Relaxed structures: I4/mcm CoSn2(110) on P63/mmc Be(0001)

3 cells of CoSn2(110) on 16 of Be(0001), with [1-13] along [11-20]; the film is strained by +1.7% and −3.6% in the plane and +0.9% along its normal. The learned potential PET-MAD placed the film on the substrate, for up to three pairs of terminations. DFT then relaxed up to 6 Å on each side of the interface, with the rest of the substrate held and the rest of the film rigid, and the same atoms of each slab alone.

The interface (96 Be, 18 Co and 36 Sn atoms), relaxed in r2SCAN+rVV10:
150
Lattice="9.0456 0 0 -4.5228 7.8338 0 0 0 35.84" pbc="T T F"
Be -0.001 1.306 6.63
Be 2.261 1.306 6.63
Be 4.522 1.306 6.63
Be 6.783 1.306 6.63
Be -1.132 3.265 6.63
Be 1.13 3.265 6.63
Be 3.391 3.265 6.63
Be 5.653 3.265 6.63
Be -2.262 5.223 6.63
Be -0.001 5.223 6.63
Be 2.261 5.223 6.63
Be 4.522 5.223 6.63
Be -3.393 7.182 6.63
Be -1.132 7.182 6.63
Be 1.13 7.182 6.63
Be 3.391 7.182 6.63
Be 1.131 0.656 8.46
Be 3.392 0.656 8.46
Be 5.654 0.656 8.46
Be 7.915 0.656 8.46
Be 0 2.614 8.46
Be 2.261 2.614 8.46
Be 4.523 2.614 8.46
Be 6.784 2.614 8.46
Be -1.131 4.573 8.46
Be 1.131 4.573 8.46
Be 3.392 4.573 8.46
Be 5.654 4.573 8.46
Be -2.261 6.531 8.46
Be 0 6.531 8.46
Be 2.262 6.531 8.46
Be 4.523 6.531 8.46
Be 0.003 1.307 10.246
Be 2.264 1.307 10.246
Be 4.526 1.307 10.246
Be 6.787 1.307 10.246
Be -1.128 3.266 10.246
Be 1.134 3.266 10.246
Be 3.395 3.266 10.246
Be 5.656 3.266 10.246
Be -2.259 5.224 10.246
Be 0.003 5.224 10.246
Be 2.264 5.224 10.246
Be 4.526 5.224 10.246
Be -3.389 7.183 10.246
Be -1.128 7.183 10.246
Be 1.134 7.183 10.246
Be 3.395 7.183 10.246
Be 3.401 0.65 12.027
Be 5.67 0.66 12.046
Be 0.007 2.602 12.037
Be 2.265 2.609 12.022
Be 4.529 2.605 12.032
Be 6.789 2.608 12.046
Be -1.117 4.569 12.018
Be 1.14 4.571 12.042
Be 5.654 4.562 12.031
Be -2.253 6.523 12.031
Be 0.012 6.529 12.046
Be 2.279 6.528 12.016
Be 4.534 6.523 12.047
Be 1.138 0.65 12.051
Be 7.925 0.654 12.052
Be 3.402 4.57 12.052
Be 2.269 1.28 13.798
Be 4.532 1.309 13.846
Be -1.146 3.215 13.799
Be 1.061 3.299 13.814
Be 3.416 3.27 13.808
Be 5.667 3.252 13.823
Be -2.28 5.214 13.781
Be 2.268 5.181 13.833
Be 0.043 5.275 13.829
Be -3.383 7.186 13.84
Be -1.136 7.154 13.806
Be 1.115 7.222 13.811
Be 3.429 7.219 13.793
Be 0.035 1.315 13.884
Be 6.795 1.285 13.874
Be 4.495 5.243 13.884
Be 2.266 6.527 15.35
Be 2.192 2.677 15.378
Be -1.061 4.54 15.362
Be 3.422 0.582 15.598
Be 4.497 2.595 15.591
Be 5.604 4.539 15.616
Be -2.242 6.475 15.595
Be 5.683 0.694 15.718
Be -0.017 2.614 15.71
Be 4.526 6.581 15.692
Be 1.208 0.607 15.803
Be 7.953 0.696 15.828
Be 6.746 2.639 15.786
Be 3.446 4.531 15.912
Be 1.147 4.573 15.925
Be -0.007 6.541 15.918
Sn 2.654 1.954 17.558
Co 4.988 3.332 17.597
Sn -1.837 4.561 17.559
Sn 2.544 6.94 17.592
Co -1.788 7.259 17.596
Co 0.289 0.438 17.923
Co 7.07 1.739 17.886
Co 2.573 4.393 18.177
Co 0.322 5.691 18.18
Sn 4.857 0.525 18.691
Sn 4.868 5.73 18.695
Sn 0.301 3.066 18.764
Sn 1.828 0.468 20.273
Sn 7.867 0.488 20.316
Sn 6.347 3.082 20.274
Sn 3.339 3.13 20.367
Sn -1.152 5.723 20.369
Sn 1.841 5.72 20.372
Sn 4.858 0.506 21.76
Sn 0.327 3.095 21.761
Sn 4.864 5.725 21.759
Co 0.334 0.497 22.541
Co 7.118 1.802 22.543
Co 4.857 3.108 22.541
Co 2.596 4.413 22.543
Co 0.334 5.719 22.541
Co -1.927 7.024 22.543
Sn 2.596 1.803 23.299
Sn -1.927 4.415 23.299
Sn 2.596 7.026 23.299
Sn -0.406 1.827 24.77
Sn 5.6 1.781 24.769
Sn 1.077 4.393 24.769
Sn 4.117 4.439 24.77
Sn -3.446 7.004 24.769
Sn -0.406 7.05 24.77
Sn 2.595 1.802 26.283
Sn -1.927 4.414 26.283
Sn 2.595 7.025 26.283
Co 0.337 0.497 26.933
Co 7.12 1.803 26.934
Co 4.86 3.108 26.933
Co 2.598 4.414 26.934
Co 0.337 5.719 26.933
Co -1.925 7.026 26.934
Sn 4.859 0.498 27.854
Sn 0.336 3.109 27.854
Sn 4.859 5.721 27.854
Sn 1.832 0.475 29.266
Sn 7.887 0.52 29.259
Sn 3.365 3.131 29.259
Sn 6.355 3.086 29.266
Sn -1.158 5.742 29.259
Sn 1.832 5.697 29.266

The strained slab of I4/mcm CoSn2(110) alone (18 Co and 36 Sn atoms), relaxed in r2SCAN+rVV10:
54
Lattice="9.0456 0 0 -4.5228 7.8338 0 0 0 25.6" pbc="T T F"
Sn 2.61 1.787 6.764
Sn -1.913 4.398 6.764
Sn 2.61 7.009 6.764
Co 0.349 0.479 7.797
Co 7.132 1.785 7.797
Co 4.872 3.091 7.797
Co 2.609 4.396 7.797
Co 0.349 5.702 7.797
Co -1.914 7.007 7.797
Sn 4.87 0.479 8.162
Sn 0.348 3.091 8.162
Sn 4.87 5.702 8.162
Sn 1.87 0.504 9.879
Sn 7.872 0.457 9.879
Sn 3.35 3.068 9.879
Sn 6.393 3.115 9.879
Sn -1.173 5.679 9.879
Sn 1.87 5.727 9.879
Sn 4.871 0.481 11.233
Sn 0.348 3.092 11.233
Sn 4.871 5.704 11.233
Co 0.348 0.481 12.079
Co 7.132 1.786 12.082
Co 4.87 3.092 12.079
Co 2.609 4.398 12.082
Co 0.348 5.704 12.079
Co -1.913 7.009 12.082
Sn 2.61 1.788 12.838
Sn -1.913 4.399 12.838
Sn 2.61 7.01 12.838
Sn -0.392 1.812 14.309
Sn 5.614 1.766 14.308
Sn 1.091 4.377 14.308
Sn 4.131 4.423 14.309
Sn -3.432 6.988 14.308
Sn -0.392 7.034 14.309
Sn 2.609 1.787 15.822
Sn -1.914 4.398 15.822
Sn 2.609 7.009 15.822
Co 0.35 0.481 16.472
Co 7.134 1.788 16.473
Co 4.873 3.092 16.472
Co 2.611 4.399 16.473
Co 0.351 5.704 16.472
Co -1.912 7.01 16.473
Sn 4.873 0.482 17.392
Sn 0.35 3.094 17.392
Sn 4.873 5.705 17.392
Sn 1.846 0.459 18.805
Sn 7.901 0.504 18.797
Sn 3.378 3.116 18.797
Sn 6.369 3.07 18.805
Sn -1.145 5.727 18.797
Sn 1.846 5.681 18.805

The interface (96 Be, 18 Co and 36 Sn atoms), relaxed in r2SCAN+rVV10:
150
Lattice="9.0456 0 0 -4.5228 7.8338 0 0 0 38.4" pbc="T T F"
Be -0.001 1.306 7.195
Be 2.261 1.306 7.195
Be 4.522 1.306 7.195
Be 6.783 1.306 7.195
Be -1.132 3.265 7.195
Be 1.13 3.265 7.195
Be 3.391 3.265 7.195
Be 5.653 3.265 7.195
Be -2.262 5.223 7.195
Be -0.001 5.223 7.195
Be 2.261 5.223 7.195
Be 4.522 5.223 7.195
Be -3.393 7.182 7.195
Be -1.132 7.182 7.195
Be 1.13 7.182 7.195
Be 3.391 7.182 7.195
Be 1.131 0.656 9.025
Be 3.392 0.656 9.025
Be 5.654 0.656 9.025
Be 7.915 0.656 9.025
Be 0 2.614 9.025
Be 2.261 2.614 9.025
Be 4.523 2.614 9.025
Be 6.784 2.614 9.025
Be -1.131 4.573 9.025
Be 1.131 4.573 9.025
Be 3.392 4.573 9.025
Be 5.654 4.573 9.025
Be -2.261 6.531 9.025
Be 0 6.531 9.025
Be 2.262 6.531 9.025
Be 4.523 6.531 9.025
Be 0.003 1.307 10.811
Be 2.264 1.307 10.811
Be 4.526 1.307 10.811
Be 6.787 1.307 10.811
Be -1.128 3.266 10.811
Be 1.134 3.266 10.811
Be 3.395 3.266 10.811
Be 5.656 3.266 10.811
Be -2.259 5.224 10.811
Be 0.003 5.224 10.811
Be 2.264 5.224 10.811
Be 4.526 5.224 10.811
Be -3.389 7.183 10.811
Be -1.128 7.183 10.811
Be 1.134 7.183 10.811
Be 3.395 7.183 10.811
Be 1.145 0.647 12.602
Be 3.396 0.65 12.603
Be 5.66 0.653 12.594
Be 7.916 0.651 12.603
Be 0.003 2.614 12.602
Be 2.267 2.606 12.608
Be 4.529 2.607 12.603
Be 6.789 2.611 12.579
Be -1.125 4.567 12.596
Be 1.135 4.571 12.593
Be 3.399 4.569 12.609
Be 5.662 4.571 12.602
Be -2.255 6.53 12.602
Be 0.006 6.528 12.623
Be 2.265 6.529 12.594
Be 4.532 6.529 12.607
Be 2.261 5.224 14.345
Be 0.028 1.292 14.4
Be 2.267 1.302 14.387
Be 4.504 1.294 14.382
Be 6.781 1.314 14.361
Be -1.137 3.266 14.362
Be 1.146 3.281 14.372
Be 3.389 3.271 14.392
Be 5.657 3.264 14.369
Be -2.258 5.247 14.384
Be 0.014 5.215 14.393
Be 4.519 5.223 14.391
Be -3.383 7.18 14.386
Be -1.13 7.182 14.413
Be 1.144 7.174 14.391
Be 3.386 7.159 14.377
Be 5.666 0.683 16.131
Be 7.884 0.662 16.128
Be -0.023 2.631 16.122
Be -1.15 4.544 16.144
Be 1.156 0.639 16.203
Be 3.38 0.661 16.202
Be 2.251 2.597 16.24
Be 4.55 2.597 16.155
Be 6.784 2.612 16.164
Be 1.154 4.584 16.181
Be 3.367 4.589 16.216
Be 5.679 4.556 16.151
Be -2.275 6.536 16.203
Be 2.26 6.504 16.183
Be 4.529 6.55 16.237
Be -0.008 6.537 16.312
Sn 5.115 0.025 18.546
Sn 8.222 0.143 18.548
Sn 0.647 2.675 18.519
Sn 5.113 5.283 18.544
Sn 3.681 2.771 18.561
Sn -0.843 5.39 18.561
Co 6.666 0.105 20.482
Co 4.412 1.401 20.49
Co 2.138 2.722 20.505
Co -0.104 4.007 20.481
Co -2.39 5.329 20.492
Co 4.417 6.633 20.507
Sn 2.154 0.106 20.681
Sn 6.673 2.716 20.693
Sn 2.143 5.336 20.682
Sn 5.131 0.045 22.536
Sn 8.194 0.145 22.537
Sn 0.604 2.66 22.541
Sn 3.679 2.75 22.535
Sn 5.13 5.27 22.543
Sn -0.846 5.362 22.529
Sn 2.142 0.096 23.991
Sn 6.665 2.708 23.991
Sn 2.142 5.319 23.991
Co 6.665 0.096 24.749
Co 2.142 2.707 24.749
Co -2.381 5.318 24.749
Co 4.404 1.401 24.751
Co -0.119 4.013 24.751
Co 4.404 6.624 24.751
Sn -0.119 1.403 25.508
Sn 4.404 4.014 25.508
Sn -0.119 6.625 25.508
Sn 2.874 1.361 26.963
Sn 5.936 1.443 26.958
Sn -1.649 3.972 26.963
Sn 1.413 4.055 26.958
Sn 2.874 6.583 26.963
Sn -3.11 6.666 26.958
Sn -0.097 1.437 28.831
Sn 4.425 4.048 28.831
Sn -0.097 6.66 28.831
Co 6.694 0.089 29.013
Co 4.388 1.418 29.009
Co 2.171 2.7 29.013
Co -0.135 4.029 29.009
Co -2.351 5.311 29.013
Co 4.388 6.64 29.009
Sn 6.23 1.949 30.624
Sn 1.707 4.561 30.624
Sn -2.816 7.172 30.624
Sn 3.127 1.792 31.292
Sn -1.396 4.404 31.292
Sn 3.127 7.015 31.292

The strained slab of I4/mcm CoSn2(110) alone (18 Co and 36 Sn atoms), relaxed in r2SCAN+rVV10:
54
Lattice="9.0456 0 0 -4.5228 7.8338 0 0 0 26.88" pbc="T T F"
Sn -1.231 4.793 6.669
Sn 3.547 2.445 7.227
Sn 3.551 7.829 7.337
Sn 0.494 2.504 7.438
Sn 4.947 4.98 7.528
Sn -0.032 6.801 8.18
Co 6.537 0.04 9.291
Co 4.381 1.28 9.28
Co 2.106 2.74 9.345
Co -0.123 4.152 9.261
Co -2.287 5.383 9.259
Sn 6.652 2.692 9.394
Co 4.426 6.603 9.356
Sn 2.001 0.182 9.56
Sn 2.255 5.266 9.586
Sn 8.145 0.145 11.322
Sn 0.544 2.714 11.334
Sn 3.682 2.722 11.319
Sn 5.192 5.255 11.347
Sn 5.118 0.066 11.439
Sn -0.853 5.381 11.388
Sn 2.138 0.117 12.816
Sn 6.66 2.729 12.816
Sn 2.138 5.34 12.816
Co 6.661 0.117 13.573
Co 4.4 1.422 13.576
Co 2.138 2.728 13.573
Co -0.123 4.034 13.576
Co -2.385 5.339 13.573
Co 4.4 6.645 13.576
Sn -0.123 1.424 14.332
Sn 4.4 4.035 14.332
Sn -0.123 6.646 14.332
Sn 2.87 1.382 15.788
Sn 5.932 1.464 15.783
Sn -1.653 3.993 15.788
Sn 1.409 4.075 15.783
Sn 2.87 6.604 15.788
Sn -3.114 6.687 15.783
Sn -0.101 1.458 17.655
Sn 4.421 4.069 17.655
Sn -0.102 6.681 17.655
Co 6.69 0.11 17.837
Co 4.384 1.439 17.834
Co 2.167 2.721 17.837
Co -0.139 4.05 17.834
Co -2.355 5.332 17.837
Co 4.384 6.661 17.834
Sn 6.226 1.97 19.449
Sn 1.703 4.582 19.449
Sn -2.82 7.193 19.449
Sn 3.123 1.814 20.117
Sn -1.4 4.425 20.117
Sn 3.123 7.036 20.117

The interface (96 Be, 18 Co and 36 Sn atoms), relaxed in r2SCAN+rVV10:
150
Lattice="9.0456 0 0 -4.5228 7.8338 0 0 0 38.4" pbc="T T F"
Be -0.001 1.306 7.565
Be 2.261 1.306 7.565
Be 4.522 1.306 7.565
Be 6.783 1.306 7.565
Be -1.132 3.265 7.565
Be 1.13 3.265 7.565
Be 3.391 3.265 7.565
Be 5.653 3.265 7.565
Be -2.262 5.223 7.565
Be -0.001 5.223 7.565
Be 2.261 5.223 7.565
Be 4.522 5.223 7.565
Be -3.393 7.182 7.565
Be -1.132 7.182 7.565
Be 1.13 7.182 7.565
Be 3.391 7.182 7.565
Be 1.131 0.656 9.396
Be 3.392 0.656 9.396
Be 5.654 0.656 9.396
Be 7.915 0.656 9.396
Be 0 2.614 9.396
Be 2.261 2.614 9.396
Be 4.523 2.614 9.396
Be 6.784 2.614 9.396
Be -1.131 4.573 9.396
Be 1.131 4.573 9.396
Be 3.392 4.573 9.396
Be 5.654 4.573 9.396
Be -2.261 6.531 9.396
Be 0 6.531 9.396
Be 2.262 6.531 9.396
Be 4.523 6.531 9.396
Be 0.003 1.307 11.181
Be 2.264 1.307 11.181
Be 4.526 1.307 11.181
Be 6.787 1.307 11.181
Be -1.128 3.266 11.181
Be 1.134 3.266 11.181
Be 3.395 3.266 11.181
Be 5.656 3.266 11.181
Be -2.259 5.224 11.181
Be 0.003 5.224 11.181
Be 2.264 5.224 11.181
Be 4.526 5.224 11.181
Be -3.389 7.183 11.181
Be -1.128 7.183 11.181
Be 1.134 7.183 11.181
Be 3.395 7.183 11.181
Be 5.657 0.646 12.983
Be 7.924 0.646 12.969
Be 1.139 0.651 12.957
Be 3.394 0.654 12.97
Be 0.013 2.611 12.969
Be 2.264 2.61 12.974
Be 4.524 2.608 12.964
Be 6.797 2.606 12.966
Be -1.12 4.574 12.983
Be 1.138 4.572 12.967
Be 3.397 4.57 12.985
Be 5.659 4.574 12.966
Be -2.258 6.531 12.971
Be 0.012 6.525 12.966
Be 2.266 6.526 12.97
Be 4.527 6.531 12.975
Be 0.006 1.303 14.738
Be 2.261 1.304 14.744
Be 5.657 3.265 14.709
Be -3.391 7.183 14.742
Be 4.54 1.313 14.762
Be 6.784 1.308 14.754
Be -1.134 3.268 14.754
Be 1.143 3.288 14.764
Be 3.409 3.261 14.756
Be -2.258 5.21 14.762
Be 0.014 5.221 14.751
Be 2.265 5.224 14.754
Be 4.537 5.217 14.758
Be -1.105 7.168 14.758
Be 1.143 7.174 14.756
Be 3.382 7.162 14.766
Be 7.937 0.648 16.526
Be 3.379 0.654 16.517
Be 0.019 2.598 16.525
Be 2.253 2.593 16.546
Be 4.557 2.627 16.538
Be 6.754 2.627 16.506
Be 5.658 4.534 16.542
Be -2.267 6.545 16.516
Be 0.023 6.515 16.529
Be 5.653 0.639 16.628
Be 1.134 0.652 16.582
Be -1.114 4.577 16.627
Be 1.132 4.594 16.557
Be 3.382 4.577 16.594
Be 2.245 6.519 16.563
Be 4.537 6.55 16.554
Sn 2.615 3.296 18.947
Sn 4.066 5.792 18.95
Sn 4.091 0.577 18.966
Sn 7.093 0.668 18.97
Sn -0.49 3.206 18.967
Sn -1.896 5.859 18.968
Sn 1.077 0.623 20.3
Sn 5.609 3.224 20.337
Sn 1.054 5.85 20.331
Co 3.353 1.944 21.104
Co 1.072 3.247 21.095
Co 5.6 5.834 21.106
Co 3.321 7.141 21.098
Co 5.589 0.614 21.169
Co -1.195 4.529 21.169
Sn 7.867 1.916 21.919
Sn 3.333 4.541 21.905
Sn -1.2 7.154 21.92
Sn 1.82 1.916 23.338
Sn 4.847 7.16 23.34
Sn 4.849 1.944 23.361
Sn 6.335 4.521 23.361
Sn 0.329 4.551 23.358
Sn 1.817 7.129 23.359
Sn 7.855 1.926 24.831
Sn 3.332 4.537 24.831
Sn -1.191 7.148 24.831
Co 5.594 0.619 25.592
Co 3.332 1.925 25.589
Co 1.071 3.231 25.592
Co -1.191 4.537 25.589
Co 5.594 5.842 25.592
Co 3.332 7.148 25.589
Sn 1.071 0.622 26.414
Sn 5.594 3.233 26.414
Sn 1.071 5.844 26.414
Sn 4.078 0.6 27.789
Sn 7.116 0.642 27.788
Sn -0.445 3.211 27.789
Sn 2.593 3.253 27.788
Sn 4.078 5.823 27.789
Sn -1.93 5.865 27.788
Sn 1.069 0.62 29.51
Sn 5.592 3.231 29.51
Sn 1.069 5.842 29.51
Co 5.599 0.619 29.861
Co 3.333 1.922 29.86
Co 1.077 3.23 29.861
Co -1.189 4.533 29.86
Co 5.599 5.842 29.861
Co 3.333 7.145 29.86
Sn 7.851 1.929 30.875
Sn 3.328 4.54 30.875
Sn -1.195 7.151 30.875

The strained slab of I4/mcm CoSn2(110) alone (18 Co and 36 Sn atoms), relaxed in r2SCAN+rVV10:
54
Lattice="9.0456 0 0 -4.5228 7.8338 0 0 0 25.6" pbc="T T F"
Sn 4.092 0.634 6.793
Sn 7.089 0.601 6.791
Sn -0.43 3.245 6.793
Sn 2.566 3.212 6.791
Sn -1.957 5.823 6.791
Sn 4.092 5.856 6.793
Sn 1.067 0.617 8.19
Sn 5.59 3.228 8.19
Sn 1.068 5.84 8.19
Co 5.591 0.617 9.101
Co 3.33 1.923 9.102
Co 1.068 3.228 9.101
Co -1.193 4.534 9.102
Co 5.591 5.839 9.101
Co 3.33 7.146 9.102
Sn 7.852 1.923 9.762
Sn 3.329 4.534 9.762
Sn -1.194 7.145 9.762
Sn 1.807 1.899 11.288
Sn 4.851 1.947 11.288
Sn 6.33 4.51 11.288
Sn 0.328 4.558 11.288
Sn 1.807 7.121 11.288
Sn 4.851 7.17 11.288
Sn 7.851 1.923 12.756
Sn 3.328 4.535 12.756
Sn -1.195 7.146 12.756
Co 5.59 0.617 13.517
Co 3.329 1.923 13.514
Co 1.067 3.228 13.517
Co -1.194 4.534 13.514
Co 5.59 5.84 13.517
Co 3.328 7.145 13.514
Sn 1.068 0.619 14.339
Sn 5.591 3.231 14.339
Sn 1.068 5.842 14.339
Sn 4.074 0.598 15.714
Sn 7.112 0.64 15.713
Sn -0.448 3.209 15.714
Sn 2.589 3.251 15.713
Sn 4.074 5.82 15.714
Sn -1.933 5.862 15.713
Sn 1.065 0.617 17.435
Sn 5.588 3.228 17.435
Sn 1.065 5.84 17.435
Co 5.596 0.617 17.785
Co 3.33 1.92 17.785
Co 1.073 3.228 17.785
Co -1.193 4.531 17.785
Co 5.596 5.839 17.785
Co 3.33 7.142 17.785
Sn 7.848 1.927 18.8
Sn 3.325 4.538 18.8
Sn -1.198 7.149 18.8
